Relaxed crystal structures

MnSn2Se4 (R-3m), relaxed in r2SCAN+rVV10:
{"group": "R-3m", "cell": {"a": 3.902, "c": 38.604}, "sites": [["Mn", "3a", 0, 0, 0], ["Sn", "6c", 0, 0, 0.244], ["Se", "6c", 0, 0, 0.1287], ["Se", "6c", 0, 0, 0.3707]]}

MnGe2S4 (R-3m), relaxed in r2SCAN+rVV10:
{"group": "R-3m", "cell": {"a": 3.54, "c": 36.314}, "sites": [["Mn", "3a", 0, 0, 0], ["Ge", "6c", 0, 0, 0.2439], ["S", "6c", 0, 0, 0.1248], ["S", "6c", 0, 0, 0.3713]]}

MnGe2Te4 (R-3m), relaxed in r2SCAN+U+rVV10:
{"group": "R-3m", "cell": {"a": 4.01, "c": 41.13}, "sites": [["Mn", "3a", 0, 0, 0], ["Ge", "6c", 0, 0, 0.2435], ["Te", "6c", 0, 0, 0.1264], ["Te", "6c", 0, 0, 0.3725]]}

MnSi2Se4 (R-3m), relaxed in r2SCAN+rVV10:
{"group": "R-3m", "cell": {"a": 3.624, "c": 37.532}, "sites": [["Mn", "3a", 0, 0, 0], ["Si", "6c", 0, 0, 0.2448], ["Se", "6c", 0, 0, 0.1237], ["Se", "6c", 0, 0, 0.3751]]}

MnSn2Te4 (R-3m), relaxed in r2SCAN+rVV10:
{"group": "R-3m", "cell": {"a": 4.168, "c": 41.668}, "sites": [["Mn", "3a", 0, 0, 0], ["Sn", "6c", 0, 0, 0.2447], ["Te", "6c", 0, 0, 0.1285], ["Te", "6c", 0, 0, 0.37]]}
